Relaxed structures from a DFT study of interstitial F at the Σ11 (113)[1-10] symmetric tilt grain boundary in fluorite NiSi2

They can include metastable forms and reference structures, such as a clean host or a free molecule. Learned potentials proposed many of the starting structures, and made any amorphous part.

A periodic cell (1 F, 42 Ni and 84 Si atoms), relaxed in r2SCAN with the first 21 atoms held:
127
Lattice="5.7128 -6.3158 0 5.7128 6.3158 0 0 0 23.3645" pbc="T T T"
Si 3.197 -3.366 0
Si 7.006 -3.366 0
Si 5.135 -1.866 0
Si 8.944 -1.866 0
Ni 1.745 0.496 0
Ni 5.553 0.496 0
Ni 9.362 0.496 0
Si 5.102 2.95 0
Si 7.039 4.45 0
Si 3.672 -0.09 1.33
Si 7.48 -0.09 1.33
Si 11.289 -0.09 1.33
Ni 3.865 -2.356 1.942
Ni 7.674 -2.356 1.942
Ni 5.769 3.96 1.942
Ni 3.865 -2.356 21.422
Ni 7.674 -2.356 21.422
Ni 5.769 3.96 21.422
Si 3.672 -0.09 22.034
Si 7.48 -0.09 22.034
Si 11.289 -0.09 22.034
Si 1.863 1.625 2.091
Si 5.673 1.624 2.09
Si 9.48 1.624 2.09
Si 5.741 -2.88 3.062
Si 3.837 3.434 3.057
Si 7.646 3.437 3.062
Ni 5.69 -5.231 3.349
Ni 3.788 1.082 3.347
Ni 7.595 1.086 3.35
Si 3.811 -1.186 3.865
Si 7.616 -1.184 3.861
Si 5.715 5.131 3.863
Si 1.89 0.533 4.568
Si 5.697 0.533 4.569
Si 9.505 0.537 4.571
Ni 1.914 -1.717 5.142
Ni 5.719 -1.718 5.142
Ni 9.524 -1.716 5.13
Si 3.794 2.29 5.348
Si 5.698 -4.027 5.354
Si 7.602 2.291 5.354
Si 3.815 -2.285 6.335
Si 7.626 -2.289 6.322
Si 5.716 4.026 6.313
Ni 1.895 1.712 6.534
Ni 5.695 1.721 6.532
Ni 9.503 1.725 6.541
Si 1.916 -0.546 7.128
Si 5.716 -0.53 7.112
Si 9.523 -0.53 7.1
Si 5.703 -5.127 7.807
Si 3.803 1.178 7.817
Si 7.603 1.192 7.818
Ni 3.826 -1.09 8.336
Ni 7.628 -1.078 8.32
Ni 5.715 5.23 8.295
Si 3.783 -3.431 8.637
Si 7.593 -3.428 8.604
Si 5.685 2.885 8.619
Si 1.925 -1.62 9.636
Si 5.746 -1.612 9.593
Si 9.551 -1.649 9.567
Ni 5.688 -3.961 9.723
Ni 3.751 2.357 9.72
Ni 7.563 2.356 9.745
Si 0.137 0.038 10.292
Si 3.893 0.117 10.354
Si 7.751 0.064 10.358
Si 4.645 -4.74 11.683
Si 6.327 -2.895 11.684
F 3.77 -2.203 11.683
Ni 9.688 -0.651 11.682
Ni 5.876 -0.455 11.683
Ni 1.949 -0.273 11.684
Si 6.235 1.856 11.682
Si 2.459 1.961 11.682
Si 8.497 2.799 11.683
Si 4.419 3.359 11.683
Si 3.891 0.115 13.014
Si 7.749 0.063 13.009
Si 0.135 0.037 13.075
Ni 5.686 -3.962 13.643
Ni 3.75 2.355 13.645
Ni 7.562 2.353 13.62
Si 1.925 -1.623 13.73
Si 9.551 -1.651 13.798
Si 5.745 -1.615 13.773
Si 3.781 -3.432 14.729
Si 5.684 2.883 14.747
Si 7.592 -3.43 14.761
Ni 3.825 -1.092 15.031
Ni 7.627 -1.082 15.044
Ni 5.714 5.228 15.069
Si 3.802 1.176 15.549
Si 7.603 1.188 15.547
Si 5.702 -5.13 15.559
Si 1.915 -0.548 16.238
Si 5.716 -0.531 16.253
Si 9.521 -0.531 16.265
Ni 1.893 1.71 16.831
Ni 5.693 1.719 16.834
Ni 9.501 1.722 16.824
Si 3.814 -2.287 17.031
Si 7.625 -2.292 17.043
Si 5.716 4.024 17.052
Si 5.697 -4.027 18.01
Si 3.792 2.29 18.017
Si 7.6 2.291 18.011
Ni 1.914 -1.717 18.224
Ni 5.72 -1.719 18.223
Ni 9.524 -1.717 18.235
Si 1.889 0.531 18.796
Si 5.697 0.532 18.796
Si 9.504 0.535 18.794
Si 3.809 -1.185 19.5
Si 7.614 -1.183 19.504
Si 5.714 5.132 19.501
Ni 5.689 -5.231 20.015
Ni 3.786 1.083 20.019
Ni 7.594 1.086 20.016
Si 5.741 -2.88 20.302
Si 3.837 3.433 20.307
Si 7.646 3.436 20.302
Si 1.861 1.626 21.273
Si 5.671 1.626 21.274
Si 9.478 1.625 21.274

A periodic cell (1 F, 42 Ni and 84 Si atoms), relaxed in r2SCAN with the first 21 atoms held:
127
Lattice="5.7128 -6.3158 0 5.7128 6.3158 0 0 0 23.3645" pbc="T T T"
Si 3.197 -3.366 0
Si 7.006 -3.366 0
Si 5.135 -1.866 0
Si 8.944 -1.866 0
Ni 1.745 0.496 0
Ni 5.553 0.496 0
Ni 9.362 0.496 0
Si 5.102 2.95 0
Si 7.039 4.45 0
Si 3.672 -0.09 1.33
Si 7.48 -0.09 1.33
Si 11.289 -0.09 1.33
Ni 3.865 -2.356 1.942
Ni 7.674 -2.356 1.942
Ni 5.769 3.96 1.942
Ni 3.865 -2.356 21.422
Ni 7.674 -2.356 21.422
Ni 5.769 3.96 21.422
Si 3.672 -0.09 22.034
Si 7.48 -0.09 22.034
Si 11.289 -0.09 22.034
Si 1.864 1.624 2.09
Si 5.671 1.624 2.09
Si 9.48 1.625 2.091
Si 5.742 -2.882 3.056
Si 3.838 3.437 3.062
Si 7.645 3.436 3.062
Ni 5.692 -5.233 3.347
Ni 7.594 1.085 3.349
Ni 3.786 1.086 3.35
Si 3.807 -1.183 3.861
Si 7.62 -1.185 3.863
Si 5.715 5.13 3.865
Si 1.888 0.534 4.569
Si 5.696 0.538 4.572
Si 9.507 0.534 4.568
Ni 1.911 -1.718 5.142
Ni 5.715 -1.716 5.13
Ni 9.531 -1.716 5.142
Si 5.698 -4.025 5.347
Si 3.794 2.292 5.354
Si 7.603 2.29 5.354
Si 3.817 -2.288 6.322
Si 7.621 -2.289 6.313
Si 5.719 4.032 6.335
Ni 1.886 1.722 6.531
Ni 5.695 1.726 6.541
Ni 9.512 1.713 6.534
Si 1.908 -0.529 7.112
Si 5.714 -0.529 7.099
Si 9.534 -0.545 7.128
Si 5.707 -5.136 7.817
Si 3.795 1.193 7.818
Si 7.607 1.19 7.807
Ni 3.82 -1.077 8.32
Ni 7.619 -1.084 8.295
Ni 5.731 5.228 8.336
Si 3.785 -3.426 8.604
Si 7.59 -3.429 8.619
Si 5.687 2.886 8.637
Si 1.937 -1.611 9.593
Si 5.742 -1.647 9.567
Si 9.542 -1.619 9.636
Ni 5.656 -3.957 9.72
Ni 3.755 2.358 9.746
Ni 7.593 2.357 9.723
Si 7.755 0.039 10.293
Si 5.798 -6.198 10.354
Si 3.943 0.066 10.358
Si 4.364 -4.354 11.682
Si 6.324 -2.955 11.683
Ni 5.88 -0.65 11.682
Ni 2.068 -0.453 11.683
Ni 9.567 -0.271 11.684
Si 6.548 1.578 11.683
Si 2.427 1.858 11.682
Si 4.688 2.803 11.683
Si 8.232 3.422 11.684
F 5.677 4.115 11.683
Si 5.795 -6.199 13.015
Si 3.941 0.065 13.009
Si 7.753 0.039 13.075
Ni 5.655 -3.96 13.645
Ni 3.754 2.354 13.619
Ni 7.59 2.355 13.643
Si 9.543 -1.622 13.73
Si 1.937 -1.613 13.773
Si 5.742 -1.649 13.798
Si 7.588 -3.431 14.747
Si 5.685 2.886 14.728
Si 3.783 -3.428 14.761
Ni 3.819 -1.081 15.044
Ni 5.73 5.226 15.031
Ni 7.618 -1.087 15.069
Si 5.707 -5.138 15.549
Si 3.794 1.189 15.547
Si 7.606 1.187 15.559
Si 9.532 -0.547 16.238
Si 1.907 -0.529 16.253
Si 5.713 -0.53 16.266
Ni 1.885 1.72 16.834
Ni 5.693 1.724 16.824
Ni 9.51 1.711 16.831
Si 3.817 -2.291 17.043
Si 5.719 4.03 17.031
Si 7.62 -2.291 17.052
Si 5.696 -4.025 18.017
Si 3.792 2.292 18.011
Si 7.601 2.29 18.01
Ni 1.911 -1.718 18.223
Ni 5.715 -1.716 18.235
Ni 9.531 -1.716 18.223
Si 1.888 0.532 18.796
Si 5.696 0.536 18.794
Si 9.506 0.532 18.796
Si 3.806 -1.182 19.504
Si 7.619 -1.184 19.501
Si 5.714 5.131 19.5
Ni 5.691 -5.232 20.019
Ni 3.785 1.086 20.016
Ni 7.593 1.086 20.015
Si 5.741 -2.882 20.307
Si 3.838 3.436 20.302
Si 7.646 3.436 20.302
Si 1.862 1.626 21.274
Si 5.669 1.625 21.274
Si 9.478 1.626 21.273

A periodic cell (42 Ni and 84 Si atoms), relaxed in r2SCAN with the first 21 atoms held:
126
Lattice="5.7128 -6.3158 0 5.7128 6.3158 0 0 0 23.3645" pbc="T T T"
Si 3.197 -3.366 0
Si 7.006 -3.366 0
Si 5.135 -1.866 0
Si 8.944 -1.866 0
Ni 1.745 0.496 0
Ni 5.553 0.496 0
Ni 9.362 0.496 0
Si 5.102 2.95 0
Si 7.039 4.45 0
Si 3.672 -0.09 1.33
Si 7.48 -0.09 1.33
Si 11.289 -0.09 1.33
Ni 3.865 -2.356 1.942
Ni 7.674 -2.356 1.942
Ni 5.769 3.96 1.942
Ni 3.865 -2.356 21.422
Ni 7.674 -2.356 21.422
Ni 5.769 3.96 21.422
Si 3.672 -0.09 22.034
Si 7.48 -0.09 22.034
Si 11.289 -0.09 22.034
Si 1.869 1.626 2.088
Si 5.685 1.626 2.091
Si 9.487 1.625 2.086
Si 5.744 -2.871 3.062
Si 3.841 3.447 3.061
Si 7.651 3.445 3.065
Ni 5.697 -5.225 3.348
Ni 3.799 1.09 3.347
Ni 7.617 1.095 3.362
Si 3.816 -1.18 3.861
Si 7.627 -1.173 3.854
Si 5.725 5.137 3.86
Si 1.899 0.545 4.565
Si 5.713 0.551 4.569
Si 9.527 0.555 4.594
Ni 1.921 -1.705 5.144
Ni 5.728 -1.701 5.137
Ni 9.539 -1.701 5.138
Si 5.715 -4.013 5.349
Si 3.818 2.303 5.344
Si 7.639 2.304 5.366
Si 3.831 -2.274 6.34
Si 7.635 -2.255 6.307
Si 5.731 4.054 6.333
Ni 1.908 1.736 6.529
Ni 5.726 1.743 6.537
Ni 9.551 1.751 6.58
Si 1.927 -0.523 7.109
Si 5.731 -0.511 7.101
Si 9.548 -0.504 7.104
Si 3.826 1.178 7.775
Si 7.635 1.23 7.829
Si 5.744 -5.091 7.863
Ni 3.841 -1.085 8.338
Ni 7.644 -1.033 8.311
Ni 5.726 5.27 8.33
Si 7.624 -3.364 8.556
Si 5.726 2.908 8.623
Si 3.865 -3.433 8.705
Si 1.908 -1.578 9.573
Si 5.77 -1.572 9.589
Si 9.547 -1.608 9.575
Ni 3.752 2.382 9.646
Ni 5.882 -3.917 9.832
Ni 7.6 2.394 9.777
Si 3.854 0.159 10.326
Si 5.742 -6.212 10.386
Si 7.68 0.094 10.354
Si 2.078 1.852 11.228
Si 2.639 -2.812 11.621
Si 6.166 1.941 11.6
Si 5.114 -2.831 11.663
Ni 9.576 -0.584 11.708
Ni 1.98 -0.449 11.663
Ni 5.697 -0.393 11.661
Si 4.167 3.304 11.675
Si 9.559 1.556 12.466
Si 0.105 0.042 13.005
Si 7.585 -0.012 12.976
Si 3.824 0.156 13.019
Ni 7.598 2.313 13.527
Ni 5.628 -3.966 13.655
Si 1.931 -1.637 13.735
Si 5.685 -1.616 13.745
Ni 3.649 2.359 13.651
Si 9.496 -1.669 13.795
Si 5.66 2.844 14.677
Si 3.74 -3.445 14.791
Si 7.523 -3.413 14.762
Ni 3.795 -1.12 15.031
Ni 7.582 -1.066 15.028
Ni 5.721 5.188 15.009
Si 3.749 1.16 15.538
Si 7.564 1.184 15.535
Si 5.698 -5.171 15.565
Si 9.509 -0.558 16.233
Si 1.89 -0.554 16.255
Si 5.681 -0.542 16.256
Ni 1.861 1.706 16.835
Ni 5.666 1.717 16.789
Ni 9.48 1.697 16.809
Si 7.594 -2.293 17.032
Si 5.702 4.013 17.018
Si 3.798 -2.298 17.058
Si 5.671 -4.037 18.015
Si 3.774 2.284 18.003
Si 7.573 2.274 18.003
Ni 1.892 -1.734 18.224
Ni 5.702 -1.723 18.228
Ni 9.509 -1.723 18.209
Si 1.876 0.521 18.8
Si 5.683 0.534 18.779
Si 9.49 0.524 18.792
Si 3.793 -1.188 19.506
Si 7.604 -1.188 19.501
Si 5.697 5.123 19.495
Ni 5.675 -5.238 20.015
Ni 3.78 1.083 20.011
Ni 7.58 1.083 20.008
Si 5.737 -2.884 20.305
Si 3.833 3.435 20.294
Si 7.641 3.43 20.305
Si 1.854 1.622 21.271
Si 5.663 1.623 21.273
Si 9.467 1.622 21.272

A slab (1 F, 42 Ni and 84 Si atoms), relaxed in r2SCAN with the first 21 atoms held:
127
Lattice="5.7128 -6.3158 0 5.7128 6.3158 0 0 0 35.05" pbc="T T F"
Ni 3.911 -2.376 16.39
Ni 7.72 -2.376 16.39
Ni 5.816 3.94 16.39
Si 3.719 -0.104 16.989
Si 7.528 -0.104 16.989
Si 5.624 6.212 16.989
Si 3.239 -3.394 18.323
Si 7.047 -3.394 18.323
Si 5.179 -1.893 18.329
Si 8.988 -1.893 18.329
Ni 1.791 0.472 18.328
Ni 5.599 0.472 18.328
Ni 9.408 0.472 18.328
Si 5.143 2.922 18.323
Si 7.084 4.423 18.329
Si 3.718 -0.099 19.673
Si 7.527 -0.099 19.673
Si 5.623 6.217 19.673
Ni 3.9 -2.373 20.252
Ni 7.709 -2.373 20.252
Ni 5.804 3.943 20.252
Si 5.751 -2.815 6.496
Si 3.847 3.502 6.496
Si 7.656 3.501 6.496
Ni 1.943 -0.482 6.909
Ni 5.752 -0.482 6.909
Ni 9.561 -0.482 6.909
Si 1.938 1.875 7.085
Si 5.746 1.875 7.085
Si 9.555 1.876 7.084
Si 5.753 -6.229 7.939
Si 3.848 0.087 7.939
Si 7.657 0.087 7.939
Ni 5.747 -3.957 8.576
Ni 3.843 2.359 8.575
Ni 7.652 2.359 8.576
Si 1.94 -1.66 8.811
Si 5.749 -1.66 8.811
Si 9.558 -1.66 8.811
Si 3.843 -3.405 9.695
Si 7.652 -3.405 9.695
Si 5.747 2.911 9.695
Ni 3.846 -1.089 10.037
Ni 7.655 -1.089 10.038
Ni 5.75 5.226 10.038
Si 5.743 -5.142 10.489
Si 3.839 1.174 10.489
Si 7.647 1.174 10.489
Si 1.942 -0.551 11.232
Si 5.75 -0.551 11.232
Si 9.559 -0.551 11.232
Ni 1.932 1.725 11.746
Ni 5.74 1.724 11.746
Ni 9.549 1.724 11.746
Si 3.851 -2.286 12.031
Si 7.66 -2.285 12.031
Si 5.755 4.03 12.031
Si 5.741 -4.032 12.957
Si 3.836 2.284 12.957
Si 7.645 2.284 12.957
Ni 1.947 -1.725 13.213
Ni 5.755 -1.725 13.213
Ni 9.564 -1.725 13.214
Si 1.933 0.533 13.733
Si 5.741 0.533 13.733
Si 9.55 0.533 13.733
Si 3.847 -1.197 14.479
Si 7.655 -1.197 14.479
Si 5.752 5.119 14.479
Ni 5.735 -5.24 14.96
Ni 3.831 1.076 14.96
Ni 7.639 1.076 14.959
Si 5.787 -2.892 15.27
Si 3.883 3.424 15.271
Si 7.692 3.423 15.27
Si 1.906 1.608 16.233
Si 5.715 1.607 16.232
Si 9.523 1.607 16.232
Si 1.897 1.613 20.425
Si 5.705 1.612 20.422
Si 9.509 1.611 20.423
Si 5.771 -2.883 21.395
Si 3.871 3.424 21.365
Si 7.684 3.429 21.383
Ni 5.721 -5.225 21.698
Ni 3.824 1.085 21.694
Ni 7.624 1.088 21.703
Si 3.838 -1.193 22.169
Si 7.624 -1.19 22.169
Si 5.744 5.129 22.162
Si 1.925 0.543 22.923
Si 5.727 0.539 22.937
Si 9.536 0.554 22.94
Ni 1.951 -1.715 23.428
Ni 9.536 -1.717 23.387
Ni 5.725 -1.717 23.456
Si 5.719 -4.022 23.713
Si 3.826 2.298 23.695
Si 7.629 2.299 23.71
Si 7.654 -2.275 24.614
Si 5.73 4.028 24.555
Si 3.83 -2.25 24.687
Ni 1.924 1.747 24.893
Ni 5.721 1.733 24.922
Ni 9.522 1.773 24.931
Si 5.721 -0.555 25.449
Si 1.962 -0.534 25.416
Si 9.53 -0.525 25.369
Si 5.734 -5.117 26.152
Si 3.797 1.211 26.153
Si 7.635 1.182 26.185
Ni 5.727 5.253 26.429
Ni 7.664 -1.09 26.543
Ni 3.815 -1.053 26.693
Si 7.705 -3.401 27.034
Si 5.799 3.009 26.967
Si 3.847 -3.398 27.094
Si 1.831 -1.624 27.889
Si 5.831 -1.641 27.936
Si 9.608 -1.549 27.946
Ni 3.957 2.419 28.034
Ni 5.795 -3.975 28.065
Ni 7.617 2.359 28.078
Si 0.093 0.045 28.528
Si 7.633 0.08 28.584
Si 4.337 0.227 28.581
F 3.762 -0.155 30.033

A slab (1 F, 42 Ni and 84 Si atoms), relaxed in r2SCAN with the first 21 atoms held:
127
Lattice="5.7128 -6.3158 0 5.7128 6.3158 0 0 0 35.05" pbc="T T F"
Ni 3.911 -2.376 16.39
Ni 7.72 -2.376 16.39
Ni 5.816 3.94 16.39
Si 3.719 -0.104 16.989
Si 7.528 -0.104 16.989
Si 5.624 6.212 16.989
Si 3.239 -3.394 18.323
Si 7.047 -3.394 18.323
Si 5.179 -1.893 18.329
Si 8.988 -1.893 18.329
Ni 1.791 0.472 18.328
Ni 5.599 0.472 18.328
Ni 9.408 0.472 18.328
Si 5.143 2.922 18.323
Si 7.084 4.423 18.329
Si 3.718 -0.099 19.673
Si 7.527 -0.099 19.673
Si 5.623 6.217 19.673
Ni 3.9 -2.373 20.252
Ni 7.709 -2.373 20.252
Ni 5.804 3.943 20.252
Si 5.751 -2.814 6.497
Si 3.847 3.501 6.496
Si 7.656 3.502 6.496
Ni 1.943 -0.482 6.909
Ni 5.752 -0.482 6.909
Ni 9.56 -0.482 6.909
Si 1.937 1.876 7.085
Si 5.746 1.876 7.085
Si 9.555 1.876 7.085
Si 5.752 -6.229 7.939
Si 3.848 0.087 7.939
Si 7.657 0.087 7.939
Ni 5.747 -3.957 8.576
Ni 3.843 2.359 8.576
Ni 7.651 2.359 8.576
Si 1.94 -1.66 8.811
Si 5.749 -1.66 8.811
Si 9.558 -1.66 8.811
Si 3.843 -3.405 9.695
Si 7.651 -3.405 9.695
Si 5.747 2.911 9.695
Ni 3.846 -1.089 10.038
Ni 7.655 -1.089 10.038
Ni 5.75 5.226 10.038
Si 5.743 -5.142 10.489
Si 3.839 1.174 10.489
Si 7.647 1.174 10.489
Si 1.941 -0.551 11.232
Si 5.75 -0.551 11.232
Si 9.559 -0.551 11.232
Ni 1.932 1.724 11.746
Ni 5.741 1.725 11.746
Ni 9.549 1.724 11.746
Si 3.851 -2.285 12.031
Si 7.66 -2.285 12.031
Si 5.755 4.031 12.031
Si 5.74 -4.032 12.957
Si 3.837 2.284 12.957
Si 7.645 2.284 12.957
Ni 1.946 -1.725 13.214
Ni 5.755 -1.725 13.213
Ni 9.564 -1.725 13.213
Si 1.933 0.533 13.733
Si 5.742 0.533 13.733
Si 9.55 0.533 13.733
Si 3.848 -1.197 14.479
Si 7.656 -1.197 14.479
Si 5.752 5.119 14.479
Ni 5.735 -5.24 14.96
Ni 3.831 1.076 14.96
Ni 7.64 1.076 14.96
Si 5.787 -2.892 15.27
Si 3.883 3.423 15.271
Si 7.692 3.423 15.271
Si 1.906 1.607 16.232
Si 5.714 1.607 16.233
Si 9.523 1.607 16.232
Si 1.898 1.612 20.423
Si 5.703 1.612 20.422
Si 9.512 1.612 20.425
Si 5.777 -2.883 21.395
Si 3.865 3.427 21.384
Si 7.682 3.425 21.364
Ni 5.726 -5.225 21.7
Ni 3.824 1.087 21.703
Ni 7.623 1.085 21.694
Si 3.85 -1.191 22.168
Si 7.635 -1.193 22.169
Si 5.729 5.129 22.163
Si 5.733 0.537 22.936
Si 9.535 0.542 22.923
Si 1.925 0.554 22.94
Ni 1.942 -1.717 23.387
Ni 9.526 -1.717 23.427
Ni 5.754 -1.718 23.457
Si 5.734 -4.023 23.715
Si 3.823 2.297 23.711
Si 7.626 2.298 23.693
Si 3.824 -2.277 24.614
Si 5.748 4.027 24.552
Si 7.649 -2.252 24.688
Ni 5.731 1.731 24.921
Ni 9.527 1.747 24.893
Ni 1.931 1.771 24.934
Si 1.946 -0.526 25.369
Si 9.511 -0.533 25.413
Si 5.754 -0.557 25.45
Si 5.721 -5.118 26.152
Si 3.824 1.178 26.184
Si 7.658 1.21 26.152
Ni 5.747 5.252 26.425
Ni 3.811 -1.093 26.544
Ni 7.661 -1.056 26.694
Si 3.765 -3.404 27.034
Si 5.671 3.009 26.962
Si 7.624 -3.402 27.099
Si 1.859 -1.551 27.942
Si 5.638 -1.647 27.937
Si 9.639 -1.624 27.887
Ni 7.509 2.417 28.032
Ni 5.673 -3.98 28.067
Ni 3.858 2.355 28.079
Si 11.384 0.039 28.527
Si 3.848 0.076 28.586
Si 7.141 0.221 28.577
F 7.709 -0.153 30.034

A slab (1 F, 42 Ni and 84 Si atoms), relaxed in r2SCAN with the first 21 atoms held:
127
Lattice="5.7128 -6.3158 0 5.7128 6.3158 0 0 0 35.05" pbc="T T F"
Ni 3.911 -2.376 16.39
Ni 7.72 -2.376 16.39
Ni 5.816 3.94 16.39
Si 3.719 -0.104 16.989
Si 7.528 -0.104 16.989
Si 5.624 6.212 16.989
Si 3.239 -3.394 18.323
Si 7.047 -3.394 18.323
Si 5.179 -1.893 18.329
Si 8.988 -1.893 18.329
Ni 1.791 0.472 18.328
Ni 5.599 0.472 18.328
Ni 9.408 0.472 18.328
Si 5.143 2.922 18.323
Si 7.084 4.423 18.329
Si 3.718 -0.099 19.673
Si 7.527 -0.099 19.673
Si 5.623 6.217 19.673
Ni 3.9 -2.373 20.252
Ni 7.709 -2.373 20.252
Ni 5.804 3.943 20.252
Si 5.751 -2.816 6.496
Si 3.847 3.5 6.496
Si 7.655 3.5 6.496
Ni 1.943 -0.483 6.909
Ni 5.752 -0.483 6.909
Ni 9.56 -0.483 6.909
Si 1.937 1.874 7.084
Si 5.746 1.874 7.084
Si 9.554 1.874 7.084
Si 5.752 -6.231 7.939
Si 3.848 0.085 7.939
Si 7.657 0.085 7.939
Ni 5.747 -3.959 8.575
Ni 3.843 2.357 8.575
Ni 7.651 2.357 8.575
Si 1.941 -1.661 8.811
Si 5.749 -1.661 8.811
Si 9.558 -1.661 8.811
Si 3.843 -3.406 9.695
Si 7.651 -3.406 9.695
Si 5.747 2.91 9.694
Ni 3.846 -1.091 10.037
Ni 7.655 -1.091 10.037
Ni 5.75 5.225 10.037
Si 5.743 -5.143 10.489
Si 3.838 1.172 10.489
Si 7.647 1.172 10.489
Si 1.942 -0.552 11.232
Si 5.75 -0.552 11.232
Si 9.559 -0.552 11.232
Ni 1.932 1.723 11.745
Ni 5.741 1.723 11.745
Ni 9.549 1.723 11.745
Si 3.851 -2.287 12.031
Si 7.66 -2.287 12.031
Si 5.755 4.029 12.031
Si 5.74 -4.033 12.957
Si 3.836 2.283 12.956
Si 7.645 2.283 12.956
Ni 1.947 -1.726 13.213
Ni 5.755 -1.726 13.213
Ni 9.564 -1.726 13.213
Si 1.933 0.532 13.733
Si 5.741 0.532 13.732
Si 9.55 0.532 13.733
Si 3.847 -1.198 14.479
Si 7.656 -1.198 14.478
Si 5.752 5.118 14.479
Ni 5.735 -5.24 14.96
Ni 3.831 1.076 14.959
Ni 7.639 1.076 14.959
Si 5.787 -2.893 15.27
Si 3.883 3.423 15.271
Si 7.692 3.423 15.271
Si 1.906 1.607 16.232
Si 5.714 1.607 16.232
Si 9.522 1.607 16.232
Si 1.896 1.612 20.423
Si 5.704 1.612 20.417
Si 9.512 1.611 20.422
Si 5.775 -2.888 21.382
Si 3.87 3.432 21.386
Si 7.681 3.433 21.386
Ni 5.723 -5.231 21.69
Ni 3.825 1.089 21.689
Ni 7.621 1.089 21.688
Si 3.838 -1.187 22.166
Si 7.633 -1.187 22.165
Si 5.736 5.126 22.178
Si 1.927 0.549 22.926
Si 5.73 0.543 22.93
Si 9.532 0.55 22.925
Ni 1.946 -1.706 23.431
Ni 5.739 -1.726 23.426
Ni 9.53 -1.705 23.43
Si 5.726 -4.03 23.7
Si 3.827 2.306 23.692
Si 7.624 2.305 23.69
Si 5.738 4.058 24.614
Si 3.842 -2.255 24.652
Si 7.636 -2.256 24.653
Ni 1.938 1.742 24.899
Ni 9.513 1.743 24.897
Ni 5.726 1.768 24.899
Si 1.963 -0.54 25.428
Si 5.737 -0.511 25.38
Si 9.512 -0.538 25.427
Si 5.726 -5.092 26.145
Si 3.837 1.233 26.19
Si 7.618 1.235 26.19
Ni 5.736 5.28 26.517
Ni 3.897 -1.058 26.62
Ni 7.578 -1.054 26.619
Si 3.864 -3.384 26.963
Si 7.604 -3.381 26.965
Si 5.735 2.983 27.029
Si 1.92 -1.487 28.005
Si 9.543 -1.487 28.009
Ni 3.793 2.503 28.038
Ni 7.676 2.502 28.039
Ni 5.733 -4.032 28.066
Si 5.735 -1.039 28.162
Si 5.734 -6.247 28.575
Si 3.734 0.27 28.594
Si 7.737 0.269 28.597
F 5.731 -2.286 29.279

A slab (1 F, 42 Ni and 84 Si atoms), relaxed in r2SCAN with the first 21 atoms held:
127
Lattice="5.7128 -6.3158 0 5.7128 6.3158 0 0 0 35.05" pbc="T T F"
Ni 3.911 -2.376 16.39
Ni 7.72 -2.376 16.39
Ni 5.816 3.94 16.39
Si 3.719 -0.104 16.989
Si 7.528 -0.104 16.989
Si 5.624 6.212 16.989
Si 3.239 -3.394 18.323
Si 7.047 -3.394 18.323
Si 5.179 -1.893 18.329
Si 8.988 -1.893 18.329
Ni 1.791 0.472 18.328
Ni 5.599 0.472 18.328
Ni 9.408 0.472 18.328
Si 5.143 2.922 18.323
Si 7.084 4.423 18.329
Si 3.718 -0.099 19.673
Si 7.527 -0.099 19.673
Si 5.623 6.217 19.673
Ni 3.9 -2.373 20.252
Ni 7.709 -2.373 20.252
Ni 5.804 3.943 20.252
F 5.838 -3.111 5.066
Si 5.238 -2.672 6.492
Si 3.77 3.454 6.535
Si 7.649 3.471 6.473
Ni 1.973 -0.529 6.912
Ni 9.492 -0.536 6.922
Ni 5.606 -0.458 6.954
Si 9.442 1.786 7.139
Si 5.676 1.882 7.121
Si 2.024 1.803 7.198
Si 5.736 -6.27 7.879
Si 7.578 0.042 7.944
Si 3.781 0.142 8.039
Ni 5.756 -3.94 8.414
Ni 7.625 2.337 8.565
Ni 3.846 2.37 8.671
Si 1.94 -1.686 8.816
Si 5.778 -1.65 8.845
Si 9.548 -1.664 8.843
Si 3.852 -3.426 9.652
Si 7.613 -3.4 9.682
Si 5.756 2.92 9.721
Ni 3.852 -1.115 10.041
Ni 5.76 5.245 10.02
Ni 7.646 -1.095 10.065
Si 5.745 -5.123 10.418
Si 3.846 1.157 10.545
Si 7.635 1.169 10.495
Si 1.939 -0.551 11.231
Si 9.565 -0.551 11.229
Si 5.745 -0.55 11.256
Ni 1.91 1.727 11.727
Ni 9.561 1.727 11.705
Ni 5.748 1.727 11.771
Si 3.856 -2.294 12.035
Si 7.654 -2.289 12.047
Si 5.756 4.04 12.029
Si 5.735 -4.032 12.954
Si 3.827 2.288 12.956
Si 7.661 2.284 12.952
Ni 1.95 -1.725 13.207
Ni 5.751 -1.726 13.225
Ni 9.565 -1.723 13.21
Si 1.925 0.535 13.727
Si 5.745 0.533 13.75
Si 9.556 0.537 13.717
Si 3.844 -1.196 14.483
Si 7.658 -1.196 14.482
Si 5.753 5.117 14.48
Ni 5.732 -5.24 14.956
Ni 3.823 1.08 14.956
Ni 7.651 1.078 14.955
Si 5.786 -2.895 15.275
Si 3.883 3.428 15.271
Si 7.694 3.425 15.268
Si 1.902 1.607 16.233
Si 5.716 1.607 16.229
Si 9.525 1.607 16.235
Si 1.895 1.614 20.426
Si 5.704 1.614 20.425
Si 9.513 1.613 20.426
Si 5.775 -2.888 21.382
Si 3.871 3.429 21.382
Si 7.679 3.428 21.382
Ni 5.724 -5.226 21.699
Ni 3.819 1.09 21.698
Ni 7.628 1.09 21.699
Si 3.832 -1.188 22.164
Si 7.641 -1.187 22.164
Si 5.737 5.128 22.164
Si 1.921 0.549 22.939
Si 5.73 0.549 22.939
Si 9.538 0.549 22.939
Ni 1.93 -1.715 23.413
Ni 5.739 -1.715 23.413
Ni 9.547 -1.715 23.413
Si 5.727 -4.015 23.711
Si 3.822 2.3 23.711
Si 7.631 2.301 23.711
Si 3.834 -2.264 24.616
Si 7.643 -2.264 24.616
Si 5.738 4.052 24.616
Ni 1.918 1.76 24.918
Ni 5.726 1.76 24.918
Ni 9.535 1.76 24.918
Si 1.93 -0.528 25.398
Si 5.738 -0.528 25.398
Si 9.547 -0.529 25.398
Si 5.728 -5.103 26.184
Si 3.824 1.213 26.184
Si 7.632 1.213 26.184
Ni 3.834 -1.061 26.527
Ni 7.642 -1.061 26.528
Ni 5.738 5.255 26.528
Si 3.832 -3.352 27.044
Si 7.641 -3.352 27.044
Si 5.736 2.964 27.044
Si 1.925 -1.543 27.977
Si 5.734 -1.543 27.978
Si 9.542 -1.543 27.977
Ni 5.736 -3.906 28.074
Ni 3.832 2.41 28.074
Ni 7.64 2.41 28.074
Si 5.74 -6.201 28.562
Si 3.835 0.114 28.562
Si 7.644 0.114 28.562
